Relaxed structures from a DFT study of these cases:
- trichloro(cyclopentadienyl)hafnium adsorbed on a full inhibitor layer of acetylacetone (enol) (bound by Hacac → C5H7O2* + ½ H2; 2.7 per nm²) on bare Cu(111)
- the reaction [C5H7O2]* + HfCpCl3 → Cl* + [C5H7O2]Hf(C5H5)Cl2* (HfCpCl3 = trichloro(cyclopentadienyl)hafnium) at a full inhibitor layer of acetylacetone (enol) (bound by Hacac → C5H7O2* + ½ H2; 2.7 per nm²) on bare Cu(111)
- the reaction HfCpCl3 → HfCl3* + C5H5* (HfCpCl3 = trichloro(cyclopentadienyl)hafnium) at a full inhibitor layer of acetylacetone (enol) (bound by Hacac → C5H7O2* + ½ H2; 2.7 per nm²) on bare Cu(111)
- the reaction HfCpCl3 → Hf(C5H5)Cl2* + Cl* (HfCpCl3 = trichloro(cyclopentadienyl)hafnium) at a full inhibitor layer of acetylacetone (enol) (bound by Hacac → C5H7O2* + ½ H2; 2.7 per nm²) on bare Cu(111)
- trichloro(cyclopentadienyl)hafnium adsorbed on a full inhibitor layer of acetylacetone (enol) (bound by Hacac → C5H7O2* + ½ H2; 2.7 per nm²), less one molecule per cell, on bare Cu(111)
- the reaction HfCpCl3 → Hf(C5H5)Cl2* + Cl* (HfCpCl3 = trichloro(cyclopentadienyl)hafnium) at a full inhibitor layer of acetylacetone (enol) (bound by Hacac → C5H7O2* + ½ H2; 2.7 per nm²), less one molecule per cell, on bare Cu(111)

They can include metastable forms and reference structures, such as a clean host or a free molecule. Learned potentials proposed many of the starting structures, and made any amorphous part.

A slab (C25Cl3Cu108H33HfO8), relaxed in r2SCAN+rVV10 with the first 54 atoms held:
178
Lattice="13.0813 0 0 -6.5407 11.3288 0 0 0 30" pbc="T T F"
Cu 2.907 0 6
Cu 7.267 0 6
Cu 11.628 0 6
Cu 0.727 1.259 6
Cu 5.087 1.259 6
Cu 9.448 1.259 6
Cu -1.454 2.518 6
Cu 2.907 2.518 6
Cu 7.267 2.518 6
Cu 0.727 3.776 6
Cu 5.087 3.776 6
Cu 9.448 3.776 6
Cu -1.454 5.035 6
Cu 2.907 5.035 6
Cu 7.267 5.035 6
Cu -3.634 6.294 6
Cu 0.727 6.294 6
Cu 5.087 6.294 6
Cu -1.454 7.553 6
Cu 2.907 7.553 6
Cu 7.267 7.553 6
Cu -3.634 8.811 6
Cu 0.727 8.811 6
Cu 5.087 8.811 6
Cu -5.814 10.07 6
Cu -1.453 10.07 6
Cu 2.907 10.07 6
Cu 1.454 0 8.056
Cu 5.814 0 8.056
Cu 10.174 0 8.056
Cu -0.727 1.259 8.056
Cu 3.634 1.259 8.056
Cu 7.994 1.259 8.056
Cu 1.454 2.518 8.056
Cu 5.814 2.518 8.056
Cu 10.174 2.518 8.056
Cu -0.727 3.776 8.056
Cu 3.634 3.776 8.056
Cu 7.994 3.776 8.056
Cu -2.907 5.035 8.056
Cu 1.454 5.035 8.056
Cu 5.814 5.035 8.056
Cu -0.727 6.294 8.056
Cu 3.634 6.294 8.056
Cu 7.994 6.294 8.056
Cu -2.907 7.553 8.056
Cu 1.454 7.553 8.056
Cu 5.814 7.553 8.056
Cu -5.087 8.811 8.056
Cu -0.727 8.811 8.056
Cu 3.634 8.811 8.056
Cu -2.907 10.07 8.056
Cu 1.454 10.07 8.056
Cu 5.814 10.07 8.056
Cu 2.162 1.236 10.111
Cu 10.895 1.223 10.087
Cu 6.541 1.259 10.073
Cu 0 2.491 10.082
Cu 4.361 2.513 10.072
Cu 8.709 2.506 10.098
Cu 2.174 3.765 10.059
Cu 6.542 3.774 10.113
Cu 10.877 3.776 10.087
Cu -0.031 5.03 10.117
Cu 4.355 5.022 10.093
Cu 8.707 5.021 10.104
Cu -2.18 6.284 10.148
Cu 2.163 6.29 10.094
Cu 6.524 6.261 10.123
Cu -0.017 7.542 10.125
Cu 4.359 7.539 10.142
Cu 8.712 7.542 10.09
Cu -2.18 8.789 10.108
Cu 2.177 8.807 10.119
Cu 6.535 8.792 10.128
Cu 0.003 10.047 10.084
Cu -4.38 10.063 10.1
Cu 4.367 10.054 10.145
Cu -2.201 11.318 10.074
Cu 2.178 11.309 10.085
Cu 6.535 11.303 10.153
Cu 11.619 2.511 12.033
Cu 2.968 0.049 12.134
Cu 7.239 0.018 12.098
Cu 5.096 1.254 12.088
Cu 9.4 1.274 12.089
Cu 2.926 2.526 12.094
Cu 5.1 3.727 12.131
Cu 9.411 3.712 12.147
Cu 0.747 3.759 12.084
Cu 2.881 4.986 12.08
Cu 0.705 6.232 12.129
Cu 9.431 6.256 12.102
Cu 2.887 7.539 12.131
Cu 7.259 7.475 12.107
Cu -3.614 8.779 12.079
Cu 0.694 8.871 12.144
Cu -1.428 10.1 12.079
Cu 11.659 0.03 12.175
Cu 0.767 1.309 12.185
Cu 7.241 2.496 12.2
Cu 7.243 4.928 12.23
Cu -1.466 4.983 12.185
Cu 5.037 6.237 12.167
Cu -1.462 7.557 12.219
Cu 5.065 8.753 12.197
Cu 7.247 10.002 12.175
Cu 2.868 10.065 12.157
O -4.259 10.125 13.605
O 1.144 7.605 13.744
O 3.826 11.096 13.77
O -0.067 0.764 13.954
O -2.231 4.462 14.019
O 6.22 9.135 13.991
Cl 8.048 6.276 14.176
O -1.791 7.561 14.189
H 3.976 3.036 14.434
Cl 4.805 5.919 14.491
H 6.079 1.382 14.568
H 0.354 3.924 14.557
H 0.03 5.64 14.587
C 10.283 0.295 14.937
H 3.064 8.758 14.919
C -4.231 10.136 14.901
C 1.094 7.986 14.984
C -0.425 1.064 15.132
C -1.625 4.425 15.122
C -0.157 4.713 15.13
H -2.119 10.362 15.081
H 3.501 0.513 15.223
H 8.443 1.255 15.196
C 6.554 9.204 15.212
H 1.765 10.827 15.195
C 4.622 2.904 15.295
C 5.745 2.044 15.358
Hf 6.642 4.38 15.393
C -1.392 7.801 15.357
C 8.917 0.331 15.545
H 1.436 2.061 15.492
C -3.035 10.785 15.508
C 11.352 0.87 15.621
C 2.422 8.214 15.618
C -0.062 8.117 15.735
C -5.262 9.64 15.673
O 8.566 3.791 15.752
H 2.905 7.246 15.778
C 0.613 1.631 16.062
H 0.274 4.773 16.128
H -3.414 7.802 16.081
H 5.132 7.874 16.057
H 4.721 9.585 16.19
C 5.536 8.864 16.254
C -2.243 4.103 16.358
C 4.52 3.586 16.524
C -2.404 7.683 16.466
H 8.955 0.345 16.635
H 11.152 1.219 16.626
C 6.319 2.188 16.641
C 9.52 3.805 16.63
H 2.36 8.742 16.568
H -3.014 10.708 16.594
H 1.012 0.819 16.675
H 0.187 2.377 16.734
H -5.119 9.656 16.745
H 3.798 4.35 16.767
H 0.083 8.383 16.775
H -2.335 6.676 16.889
H 7.192 1.673 17
H -1.581 4.084 17.214
Cl 6.876 5.951 17.229
H -2.209 8.393 17.271
H 5.956 8.886 17.257
C 5.574 3.146 17.356
C 9.153 3.444 18.04
H 8.896 2.381 18.089
H 5.786 3.507 18.349
H 8.277 4.012 18.355
H 9.975 3.628 18.729

A slab (C25Cl3Cu108H33HfO8), relaxed in r2SCAN+rVV10 with the first 54 atoms held:
178
Lattice="13.0813 0 0 -6.5407 11.3288 0 0 0 30" pbc="T T F"
Cu 2.907 0 6
Cu 7.267 0 6
Cu 11.628 0 6
Cu 0.727 1.259 6
Cu 5.087 1.259 6
Cu 9.448 1.259 6
Cu -1.454 2.518 6
Cu 2.907 2.518 6
Cu 7.267 2.518 6
Cu 0.727 3.776 6
Cu 5.087 3.776 6
Cu 9.448 3.776 6
Cu -1.454 5.035 6
Cu 2.907 5.035 6
Cu 7.267 5.035 6
Cu -3.634 6.294 6
Cu 0.727 6.294 6
Cu 5.087 6.294 6
Cu -1.454 7.553 6
Cu 2.907 7.553 6
Cu 7.267 7.553 6
Cu -3.634 8.811 6
Cu 0.727 8.811 6
Cu 5.087 8.811 6
Cu -5.814 10.07 6
Cu -1.453 10.07 6
Cu 2.907 10.07 6
Cu 1.454 0 8.056
Cu 5.814 0 8.056
Cu 10.174 0 8.056
Cu -0.727 1.259 8.056
Cu 3.634 1.259 8.056
Cu 7.994 1.259 8.056
Cu 1.454 2.518 8.056
Cu 5.814 2.518 8.056
Cu 10.174 2.518 8.056
Cu -0.727 3.776 8.056
Cu 3.634 3.776 8.056
Cu 7.994 3.776 8.056
Cu -2.907 5.035 8.056
Cu 1.454 5.035 8.056
Cu 5.814 5.035 8.056
Cu -0.727 6.294 8.056
Cu 3.634 6.294 8.056
Cu 7.994 6.294 8.056
Cu -2.907 7.553 8.056
Cu 1.454 7.553 8.056
Cu 5.814 7.553 8.056
Cu -5.087 8.811 8.056
Cu -0.727 8.811 8.056
Cu 3.634 8.811 8.056
Cu -2.907 10.07 8.056
Cu 1.454 10.07 8.056
Cu 5.814 10.07 8.056
Cu 8.724 0.003 10.095
Cu 2.161 1.247 10.119
Cu 10.893 1.246 10.123
Cu 6.533 1.255 10.072
Cu -0.019 2.499 10.084
Cu 4.351 2.514 10.088
Cu 8.729 2.487 10.111
Cu 2.172 3.768 10.075
Cu 6.522 3.768 10.104
Cu 10.894 3.762 10.093
Cu -0.006 5.043 10.102
Cu 4.361 5.022 10.132
Cu 8.707 5.021 10.071
Cu -2.18 6.301 10.107
Cu 2.163 6.297 10.108
Cu 6.513 6.279 10.103
Cu -0.017 7.539 10.131
Cu 4.347 7.515 10.128
Cu 8.72 7.547 10.098
Cu -2.18 8.795 10.141
Cu 2.17 8.791 10.078
Cu 6.546 8.805 10.095
Cu -4.368 10.054 10.11
Cu -0.015 10.052 10.112
Cu 4.366 10.065 10.088
Cu -2.193 11.313 10.085
Cu 6.541 11.309 10.13
Cu 7.254 0.007 12.1
Cu 2.888 0.056 12.107
Cu 0.748 1.281 12.149
Cu 5.114 1.253 12.077
Cu 2.884 2.531 12.115
Cu 7.271 2.509 12.101
Cu 11.59 2.568 12.129
Cu 0.722 3.781 12.097
Cu 9.429 3.778 12.115
Cu -1.476 5.002 12.113
Cu 2.888 5.008 12.094
Cu 7.275 5.002 12.122
Cu 9.419 6.244 12.106
Cu 7.262 7.495 12.097
Cu -3.67 8.709 12.139
Cu 5.079 8.78 12.089
Cu 0.706 8.868 12.118
Cu 2.906 10.056 12.062
Cu 5.045 11.254 12.136
Cu 9.422 1.262 12.219
Cu 5.094 3.749 12.167
Cu 0.702 6.215 12.174
Cu 5.087 6.259 12.248
Cu -1.451 7.51 12.221
Cu 2.942 7.547 12.151
Cu 7.27 10.028 12.163
Cu -1.428 10.088 12.157
O 12.333 1.248 13.632
O 1.489 7.61 13.627
O -3.001 10.053 13.61
O 7.219 9.811 14.119
O 9.531 0.835 14.181
O -1.343 7.233 14.215
Cl 4.463 2.813 14.381
Cl 5.342 6.088 14.594
H 2.986 9.49 14.768
C -0.722 1.492 14.907
H 8.957 3.55 14.857
C 1.506 7.988 14.874
C -2.989 10.196 14.903
H 0.814 2.95 15.024
H 9.494 5.232 15.017
H 5.081 0.293 15.135
H 1.387 1.293 15.083
H -0.879 9.97 15.069
H 3.607 7.887 15.161
C -5.44 9.783 15.3
C 9.933 1.027 15.357
C 0.593 1.957 15.438
C -0.891 7.434 15.371
C 2.784 8.581 15.353
C -1.673 10.601 15.474
C 9.132 4.357 15.568
C 11.255 1.361 15.737
C 0.413 7.865 15.709
C -4.101 10.017 15.71
O 6.841 4.001 16.015
Cl 2.569 5.219 16.199
H -2.865 7.411 16.182
H 6.282 8.451 16.224
H 5.731 10.12 16.177
H 8.161 1.723 16.293
H 9.924 4.067 16.264
C 7.869 4.695 16.291
H 1.795 11.303 16.293
C 8.882 0.91 16.432
H 2.754 8.828 16.413
C 6.606 9.49 16.351
H 0.611 2.018 16.526
Hf 4.767 4.233 16.465
C -1.849 7.199 16.512
H 3.345 1.393 16.64
H -1.658 10.57 16.563
H 11.425 1.542 16.791
H -1.788 6.145 16.801
H 0.583 8.105 16.751
H -3.929 10.083 16.778
H 6.011 1.412 16.985
C 7.864 5.734 17.24
C 3.892 2.012 17.333
H 9.288 0.957 17.442
H -1.603 7.799 17.389
H 6.977 9.639 17.363
C 5.298 2.019 17.519
H 8.809 6.198 17.484
O 5.532 5.816 17.589
C 6.72 6.212 17.864
C 3.339 2.987 18.186
H 2.299 3.26 18.245
C 5.606 2.996 18.488
H 6.598 3.274 18.813
H 6.012 7.965 18.847
C 4.395 3.603 18.893
C 6.812 7.234 18.955
H 7.78 7.732 18.972
H 4.295 4.424 19.585
H 6.664 6.729 19.914

A slab (C25Cl3Cu108H33HfO8), relaxed in r2SCAN+rVV10 with the first 54 atoms held:
178
Lattice="13.0813 0 0 -6.5407 11.3288 0 0 0 30" pbc="T T F"
Cu 2.907 0 6
Cu 7.267 0 6
Cu 11.628 0 6
Cu 0.727 1.259 6
Cu 5.087 1.259 6
Cu 9.448 1.259 6
Cu -1.454 2.518 6
Cu 2.907 2.518 6
Cu 7.267 2.518 6
Cu 0.727 3.776 6
Cu 5.087 3.776 6
Cu 9.448 3.776 6
Cu -1.454 5.035 6
Cu 2.907 5.035 6
Cu 7.267 5.035 6
Cu -3.634 6.294 6
Cu 0.727 6.294 6
Cu 5.087 6.294 6
Cu -1.454 7.553 6
Cu 2.907 7.553 6
Cu 7.267 7.553 6
Cu -3.634 8.811 6
Cu 0.727 8.811 6
Cu 5.087 8.811 6
Cu -5.814 10.07 6
Cu -1.453 10.07 6
Cu 2.907 10.07 6
Cu 1.454 0 8.056
Cu 5.814 0 8.056
Cu 10.174 0 8.056
Cu -0.727 1.259 8.056
Cu 3.634 1.259 8.056
Cu 7.994 1.259 8.056
Cu 1.454 2.518 8.056
Cu 5.814 2.518 8.056
Cu 10.174 2.518 8.056
Cu -0.727 3.776 8.056
Cu 3.634 3.776 8.056
Cu 7.994 3.776 8.056
Cu -2.907 5.035 8.056
Cu 1.454 5.035 8.056
Cu 5.814 5.035 8.056
Cu -0.727 6.294 8.056
Cu 3.634 6.294 8.056
Cu 7.994 6.294 8.056
Cu -2.907 7.553 8.056
Cu 1.454 7.553 8.056
Cu 5.814 7.553 8.056
Cu -5.087 8.811 8.056
Cu -0.727 8.811 8.056
Cu 3.634 8.811 8.056
Cu -2.907 10.07 8.056
Cu 1.454 10.07 8.056
Cu 5.814 10.07 8.056
Cu 2.186 1.243 10.089
Cu 6.537 1.252 10.096
Cu 10.902 1.253 10.115
Cu -0.027 2.507 10.087
Cu 4.356 2.509 10.098
Cu 8.725 2.503 10.102
Cu 2.178 3.767 10.075
Cu 6.531 3.763 10.131
Cu 10.895 3.758 10.122
Cu -0.015 5.033 10.117
Cu 4.354 5.008 10.094
Cu 8.71 5.023 10.119
Cu -2.205 6.265 10.122
Cu 2.171 6.298 10.138
Cu 6.542 6.271 10.094
Cu 0.001 7.52 10.094
Cu 4.335 7.547 10.087
Cu 8.721 7.544 10.11
Cu -2.184 8.816 10.114
Cu 2.18 8.784 10.09
Cu 6.543 8.802 10.089
Cu -4.371 10.057 10.095
Cu -0.031 10.053 10.094
Cu 4.354 10.073 10.088
Cu -2.191 11.301 10.117
Cu 2.178 11.32 10.081
Cu 6.532 11.309 10.113
Cu 2.9 0.043 12.118
Cu 5.081 1.238 12.092
Cu 9.427 1.178 12.128
Cu 0.726 1.258 12.088
Cu 7.237 2.402 12.127
Cu 2.878 2.508 12.135
Cu 0.751 3.739 12.076
Cu 9.449 3.75 12.104
Cu 2.893 5.013 12.103
Cu 5.051 6.287 12.073
Cu -1.448 7.546 12.097
Cu 7.209 7.561 12.101
Cu -3.609 8.778 12.123
Cu 0.725 8.786 12.069
Cu 5.078 8.803 12.094
Cu 2.891 10.028 12.087
Cu 0.74 11.275 12.097
Cu -1.409 2.476 12.174
Cu 5.04 3.772 12.173
Cu -1.448 5.069 12.17
Cu 7.195 5.073 12.16
Cu -3.634 6.308 12.178
Cu 0.718 6.254 12.202
Cu 2.919 7.56 12.247
Cu -1.44 10.053 12.24
Cu 7.234 10.05 12.159
Cu 5.097 11.261 12.166
O 7.88 3.654 13.596
O -4.306 10.104 13.666
O 10.771 1.169 13.823
O -1.984 3.875 13.757
O 8.367 6.35 13.985
O -1.45 10.542 14.217
O 0.948 6.089 14.336
Cl 4.515 2.899 14.461
C 2.668 7.687 14.62
H 5.852 6.801 14.746
C 1.3 7.245 14.671
H 2.852 8.749 14.734
H 8.207 1.498 14.832
H 5.161 8.441 14.807
C 7.899 3.588 14.891
H 0.917 3.859 14.934
C 3.737 6.854 14.932
H -0.717 7.929 14.904
H 0.501 9.225 14.901
C -4.367 10.329 14.943
H 0.339 0.03 15.048
C -1.947 3.79 15.037
C 10.794 1.333 15.097
O 3.623 5.579 15.101
H 6.734 9.616 15.143
C 8.301 6.018 15.215
C 5.083 7.428 15.202
C 0.291 8.204 15.219
H 2.222 1.571 15.316
H -2.362 5.838 15.325
H 6.644 2.003 15.449
C -1.909 10.643 15.379
C 7.711 2.233 15.472
C -5.749 10.461 15.487
H -0.705 5.394 15.588
H 4.627 10.618 15.571
C 10.998 2.57 15.712
C 8.064 4.714 15.684
C -1.731 5.069 15.77
C -3.269 10.503 15.76
H 2.957 11.121 15.756
C 10.535 0.107 15.921
C 1.25 3.478 15.89
H -3.712 7.713 15.94
C 1.947 2.266 16.091
H 0.067 11.008 16.138
C 8.499 7.116 16.219
H 7.64 7.789 16.19
H 5.233 7.426 16.288
H 0.354 8.173 16.314
H 8.06 2.163 16.5
Hf 3.532 4.145 16.525
C -0.959 10.992 16.496
H -5.782 10.54 16.573
H 11.025 2.596 16.794
H 8.035 4.566 16.755
H -1.922 4.985 16.838
H -3.481 10.649 16.811
H 5.336 0.652 16.896
H 10.688 0.267 16.987
C 1.154 4.133 17.139
H 8.61 6.739 17.235
H 0.724 5.105 17.323
H -1.053 10.28 17.32
C 2.276 2.165 17.463
Cl 5.373 3.216 17.745
H 2.851 1.379 17.926
Cl 3.559 6.046 18.041
C 1.792 3.322 18.111
H 1.932 3.576 19.15

A slab (C25Cl3Cu108H33HfO8), relaxed in r2SCAN+rVV10 with the first 54 atoms held:
178
Lattice="13.0813 0 0 -6.5407 11.3288 0 0 0 30" pbc="T T F"
Cu 2.907 0 6
Cu 7.267 0 6
Cu 11.628 0 6
Cu 0.727 1.259 6
Cu 5.087 1.259 6
Cu 9.448 1.259 6
Cu -1.454 2.518 6
Cu 2.907 2.518 6
Cu 7.267 2.518 6
Cu 0.727 3.776 6
Cu 5.087 3.776 6
Cu 9.448 3.776 6
Cu -1.454 5.035 6
Cu 2.907 5.035 6
Cu 7.267 5.035 6
Cu -3.634 6.294 6
Cu 0.727 6.294 6
Cu 5.087 6.294 6
Cu -1.454 7.553 6
Cu 2.907 7.553 6
Cu 7.267 7.553 6
Cu -3.634 8.811 6
Cu 0.727 8.811 6
Cu 5.087 8.811 6
Cu -5.814 10.07 6
Cu -1.453 10.07 6
Cu 2.907 10.07 6
Cu 1.454 0 8.056
Cu 5.814 0 8.056
Cu 10.174 0 8.056
Cu -0.727 1.259 8.056
Cu 3.634 1.259 8.056
Cu 7.994 1.259 8.056
Cu 1.454 2.518 8.056
Cu 5.814 2.518 8.056
Cu 10.174 2.518 8.056
Cu -0.727 3.776 8.056
Cu 3.634 3.776 8.056
Cu 7.994 3.776 8.056
Cu -2.907 5.035 8.056
Cu 1.454 5.035 8.056
Cu 5.814 5.035 8.056
Cu -0.727 6.294 8.056
Cu 3.634 6.294 8.056
Cu 7.994 6.294 8.056
Cu -2.907 7.553 8.056
Cu 1.454 7.553 8.056
Cu 5.814 7.553 8.056
Cu -5.087 8.811 8.056
Cu -0.727 8.811 8.056
Cu 3.634 8.811 8.056
Cu -2.907 10.07 8.056
Cu 1.454 10.07 8.056
Cu 5.814 10.07 8.056
Cu 6.5 3.735 10.042
Cu 8.736 5.034 10.041
Cu 2.155 1.249 10.133
Cu 10.892 1.242 10.084
Cu 6.518 1.252 10.102
Cu -0.007 2.493 10.116
Cu 4.344 2.508 10.089
Cu 8.713 2.506 10.101
Cu 2.178 3.778 10.12
Cu 10.893 3.766 10.109
Cu -0.007 5.039 10.09
Cu -2.183 6.285 10.129
Cu 6.518 6.287 10.051
Cu -4.35 7.539 10.105
Cu 0.003 7.538 10.118
Cu 4.347 7.523 10.116
Cu -2.184 8.808 10.104
Cu 2.165 8.786 10.105
Cu 6.551 8.816 10.108
Cu -0.005 10.041 10.11
Cu -4.376 10.057 10.121
Cu 4.355 10.056 10.083
Cu -2.194 11.328 10.093
Cu 2.181 11.325 10.081
Cu 4.339 5.016 10.167
Cu 2.179 6.282 10.16
Cu -6.53 11.31 10.162
Cu 7.267 4.959 11.949
Cu 2.867 0.013 12.107
Cu 7.276 0.013 12.1
Cu 9.389 1.25 12.145
Cu 5.126 1.269 12.13
Cu 2.885 2.523 12.107
Cu 11.579 2.517 12.087
Cu 0.727 3.734 12.081
Cu -1.525 5.007 12.144
Cu 0.731 6.307 12.148
Cu -1.482 7.53 12.123
Cu 7.267 7.497 12.072
Cu -3.641 8.751 12.125
Cu 5.1 8.798 12.077
Cu -1.39 10.098 12.107
Cu 2.883 10.068 12.073
Cu 5.081 11.257 12.11
Cu 0.687 1.234 12.244
Cu 7.277 2.523 12.153
Cu 5.131 3.772 12.185
Cu 9.39 3.787 12.157
Cu 5.138 6.274 12.182
Cu 9.405 6.253 12.212
Cu 2.927 7.555 12.18
Cu 0.731 8.831 12.186
Cu 2.908 5.044 12.26
Cu 7.277 10.007 12.284
O -0.056 4.887 13.609
O -2.735 10.176 13.614
O 10.83 1.137 13.654
O 0.059 7.875 13.919
O 3.034 8.335 14.045
Cl 4.067 2.312 14.06
O 0.499 1.524 14.245
O 2.745 5.262 14.283
O -5.517 9.714 14.314
Hf 7.5 5.172 14.419
Cl 5.651 6.672 14.614
H 6.93 2.123 14.698
H -1.708 3.237 14.727
Cl -3.861 6.806 14.757
H -0.48 10.281 14.828
H 2.698 10.63 14.805
C 10.779 0.735 14.892
C -0.115 4.579 14.872
C -2.615 10.341 14.898
H 8.669 0.922 15.004
H -2.198 4.871 15.119
C 0.255 7.88 15.187
C 9.446 0.236 15.333
H 5.37 0.512 15.252
H 9.424 2.921 15.341
C -1.445 4.109 15.333
C 2.734 8.369 15.274
C 0.098 1.238 15.396
C 7.197 2.918 15.38
C 2.277 5.046 15.421
C -4.98 9.705 15.448
C -1.273 10.764 15.405
C 11.87 0.786 15.734
C 8.509 3.339 15.721
C 0.944 4.68 15.733
H -1.789 8.193 15.735
H 4.615 9.267 15.713
C 1.466 8.14 15.828
C -3.655 10.104 15.769
H 5.216 3.694 15.972
H -1.222 6.56 15.954
C 6.286 3.745 16.069
C -0.933 7.604 16.058
H 2.047 1.67 16.171
C 3.841 8.712 16.238
H 4.152 5.555 16.339
H 9.375 0.079 16.407
H -1.465 3.842 16.39
H 6.903 8.217 16.375
C 1.054 1.433 16.548
H -1.149 10.549 16.466
C 8.399 4.407 16.641
C 3.185 5.153 16.624
H 4.294 7.796 16.622
C 7.264 9.22 16.607
H 6.385 9.855 16.716
H 11.699 0.517 16.771
H 0.739 4.478 16.776
C 7.027 4.668 16.846
H -3.416 10.166 16.823
H 1.422 8.173 16.91
H 3.315 4.161 17.067
H 9.22 4.96 17.069
H -0.725 7.802 17.108
H 3.471 9.283 17.09
H 1.095 0.543 17.178
H 0.695 2.252 17.177
H 2.726 5.788 17.385
H 6.615 5.453 17.463
H -5.261 9.199 17.543

A slab (C25Cl3Cu108H33HfO8), relaxed in r2SCAN+rVV10 with the first 54 atoms held:
178
Lattice="13.0813 0 0 -6.5407 11.3288 0 0 0 30" pbc="T T F"
Cu 2.907 0 6
Cu 7.267 0 6
Cu 11.628 0 6
Cu 0.727 1.259 6
Cu 5.087 1.259 6
Cu 9.448 1.259 6
Cu -1.454 2.518 6
Cu 2.907 2.518 6
Cu 7.267 2.518 6
Cu 0.727 3.776 6
Cu 5.087 3.776 6
Cu 9.448 3.776 6
Cu -1.454 5.035 6
Cu 2.907 5.035 6
Cu 7.267 5.035 6
Cu -3.634 6.294 6
Cu 0.727 6.294 6
Cu 5.087 6.294 6
Cu -1.454 7.553 6
Cu 2.907 7.553 6
Cu 7.267 7.553 6
Cu -3.634 8.811 6
Cu 0.727 8.811 6
Cu 5.087 8.811 6
Cu -5.814 10.07 6
Cu -1.453 10.07 6
Cu 2.907 10.07 6
Cu 1.454 0 8.056
Cu 5.814 0 8.056
Cu 10.174 0 8.056
Cu -0.727 1.259 8.056
Cu 3.634 1.259 8.056
Cu 7.994 1.259 8.056
Cu 1.454 2.518 8.056
Cu 5.814 2.518 8.056
Cu 10.174 2.518 8.056
Cu -0.727 3.776 8.056
Cu 3.634 3.776 8.056
Cu 7.994 3.776 8.056
Cu -2.907 5.035 8.056
Cu 1.454 5.035 8.056
Cu 5.814 5.035 8.056
Cu -0.727 6.294 8.056
Cu 3.634 6.294 8.056
Cu 7.994 6.294 8.056
Cu -2.907 7.553 8.056
Cu 1.454 7.553 8.056
Cu 5.814 7.553 8.056
Cu -5.087 8.811 8.056
Cu -0.727 8.811 8.056
Cu 3.634 8.811 8.056
Cu -2.907 10.07 8.056
Cu 1.454 10.07 8.056
Cu 5.814 10.07 8.056
Cu 6.504 3.731 10.032
Cu 8.748 5.034 10.043
Cu 6.521 6.288 10.042
Cu 8.718 0.006 10.09
Cu 10.882 1.242 10.112
Cu 2.162 1.25 10.118
Cu 6.518 1.263 10.105
Cu -0.015 2.507 10.092
Cu 4.345 2.509 10.091
Cu 8.719 2.494 10.129
Cu 2.181 3.78 10.121
Cu 10.896 3.776 10.114
Cu -0.008 5.044 10.096
Cu 2.172 6.278 10.143
Cu -4.344 7.539 10.109
Cu -0.008 7.539 10.14
Cu 4.349 7.52 10.109
Cu -2.173 8.799 10.137
Cu 2.169 8.795 10.077
Cu 6.555 8.81 10.092
Cu -4.367 10.056 10.113
Cu -0.015 10.053 10.11
Cu 4.362 10.063 10.081
Cu -2.192 11.324 10.098
Cu 6.541 11.302 10.122
Cu 4.342 5.015 10.169
Cu -2.175 6.306 10.172
Cu 7.256 4.963 11.917
Cu 2.864 0.019 12.105
Cu 7.26 0.028 12.089
Cu 0.72 1.245 12.134
Cu 5.121 1.27 12.14
Cu 2.878 2.519 12.118
Cu 11.548 2.526 12.096
Cu 0.731 3.729 12.08
Cu 0.728 6.298 12.148
Cu 7.261 7.49 12.062
Cu 2.984 7.571 12.138
Cu -3.642 8.742 12.128
Cu 5.093 8.791 12.072
Cu 0.708 8.888 12.126
Cu 2.912 10.076 12.055
Cu 5.057 11.244 12.117
Cu 7.275 2.539 12.17
Cu 5.132 3.77 12.183
Cu 9.398 3.774 12.178
Cu -1.513 5.002 12.156
Cu 9.4 6.243 12.216
Cu 5.139 6.278 12.194
Cu 7.278 10 12.209
Cu -1.413 10.105 12.15
Cu 9.419 1.249 12.252
Cu 2.923 5.039 12.256
Cu -1.444 7.551 12.266
O 12.31 1.135 13.649
O -0.011 4.911 13.612
O 1.638 7.864 13.643
O -2.883 10.11 13.632
Cl 4.047 2.248 14.074
O 9.489 0.569 14.223
O 7.368 9.658 14.21
O 2.807 5.221 14.297
Hf 7.498 4.976 14.389
O -1.104 7.577 14.372
H 7.059 1.884 14.7
H -1.732 3.366 14.71
Cl 5.731 6.547 14.688
Cl 9.141 6.689 14.681
H 3.61 9.208 14.724
H 1.435 0.828 14.913
C 12.396 0.98 14.935
C -0.081 4.64 14.883
C 1.768 8.153 14.903
C -2.833 10.208 14.929
H -0.701 10.326 14.893
H -2.141 4.998 15.188
H 3.738 7.54 15.226
H 9.501 2.803 15.262
C 9.978 0.412 15.374
C 7.285 2.714 15.355
C -1.417 4.196 15.351
C 2.33 5.032 15.436
C 3.149 8.444 15.363
C -5.237 9.608 15.369
H 5.024 0.424 15.523
C 0.65 1.282 15.52
H 0.822 2.362 15.473
C -0.614 7.739 15.513
C -1.533 10.659 15.515
C 11.332 0.607 15.742
C 8.585 3.193 15.666
C 0.981 4.719 15.747
C -3.908 9.933 15.749
C 0.723 8.121 15.796
H 5.285 3.416 16.004
C 6.357 3.505 16.068
H 1.645 10.801 16.075
H 5.886 9.238 16.157
H -1.425 3.876 16.393
H 4.236 5.437 16.356
H 3.193 8.746 16.407
C 9.018 0.046 16.481
C 6.921 9.18 16.484
H -1.402 10.307 16.538
H 0.743 0.958 16.556
C 8.454 4.254 16.592
C 3.239 5.12 16.642
H -2.5 7.84 16.552
C -1.485 7.493 16.727
H 7.147 8.141 16.745
H 11.561 0.475 16.793
H 0.768 4.515 16.79
C 7.077 4.457 16.829
H 0.967 8.319 16.832
H -3.717 9.973 16.815
H 8.611 0.964 16.913
H -1.528 6.416 16.911
H 9.26 4.841 17.004
H 3.288 4.142 17.13
H 2.967 10.818 17.281
H 2.823 5.82 17.371
H 7.073 9.786 17.379
H 6.645 5.224 17.454
H -1.071 7.965 17.618
